Relaxed point defects in CaRu2B2 (I4/mmm)

Each is one defect in a periodic cell, named by the atoms that it adds and removes. Nearby atoms may have rearranged, and its site needn't be the most stable one. Unless it was free, the lattice is the bulk crystal's, which may come from another functional.

One interstitial B atom (B27Ca13Ru26), relaxed in r2SCAN with the lattice free:
66
Lattice="0 0 9.7246 -9.9219 -1.9912 -4.8623 1.9857 -9.9626 4.8623" pbc="T T T"
Ru -7.936 -1.992 -2.415
B -5.923 -2.001 -1.848
Ca -7.922 -7.907 -0.003
Ca -7.974 -3.968 -0.003
Ca -3.982 -3.977 -0.003
B -1.984 -1.026 -0.003
B -1.976 -2.136 1.336
B -5.948 -5.965 1.828
B -1.965 -5.955 1.788
B -5.923 -2.001 1.841
B -5.971 -9.956 1.874
Ru -7.975 -9.965 2.438
Ru -3.964 -9.962 2.419
Ru -5.965 -7.963 2.436
Ru -1.948 -7.972 2.412
Ru -7.945 -5.964 2.409
Ru -3.952 -5.974 2.418
Ru -5.94 -3.983 2.45
Ru -1.98 -3.978 2.38
Ru -7.936 -1.992 2.408
Ru -3.93 -1.997 2.366
Ru -0.03 -1.994 2.37
Ru -0.002 -5.96 2.461
B -0.082 -0.022 2.911
B -3.953 -7.96 2.984
B -7.96 -7.945 3.043
B -7.957 -3.982 3.018
B -3.936 -3.966 3.051
B -0.025 -3.951 3.072
B -0.004 -7.912 3.153
Ca -6.055 -9.969 4.859
Ca -2.41 -9.744 4.859
Ca -5.95 -5.975 4.859
Ca -1.99 -5.922 4.859
Ca -5.801 -2 4.859
Ca -1.954 -1.966 4.859
B -0.004 -7.912 6.565
B -0.025 -3.951 6.646
B -3.953 -7.96 6.734
B -7.96 -7.945 6.675
B -7.957 -3.982 6.7
B -3.936 -3.966 6.667
Ru 0.003 -9.993 6.802
B -0.082 -0.022 6.807
Ru -7.975 -9.965 7.28
Ru -3.964 -9.962 7.299
Ru -5.965 -7.963 7.281
Ru -1.948 -7.972 7.306
Ru -7.945 -5.964 7.309
Ru -3.952 -5.974 7.3
Ru -0.002 -5.96 7.257
Ru -5.94 -3.983 7.268
Ru -1.98 -3.978 7.338
Ru -0.03 -1.994 7.348
Ru -3.93 -1.997 7.352
B -5.971 -9.956 7.843
B -1.897 -9.987 7.768
B -5.948 -5.965 7.89
B -1.965 -5.955 7.93
B -1.976 -2.136 8.382
Ca -7.492 -11.748 9.721
Ca -3.972 -7.973 9.721
Ca -0.019 -7.922 9.721
Ca 0.004 -3.961 9.721
B -1.897 -9.987 11.675
Ru 0.003 -9.993 12.64
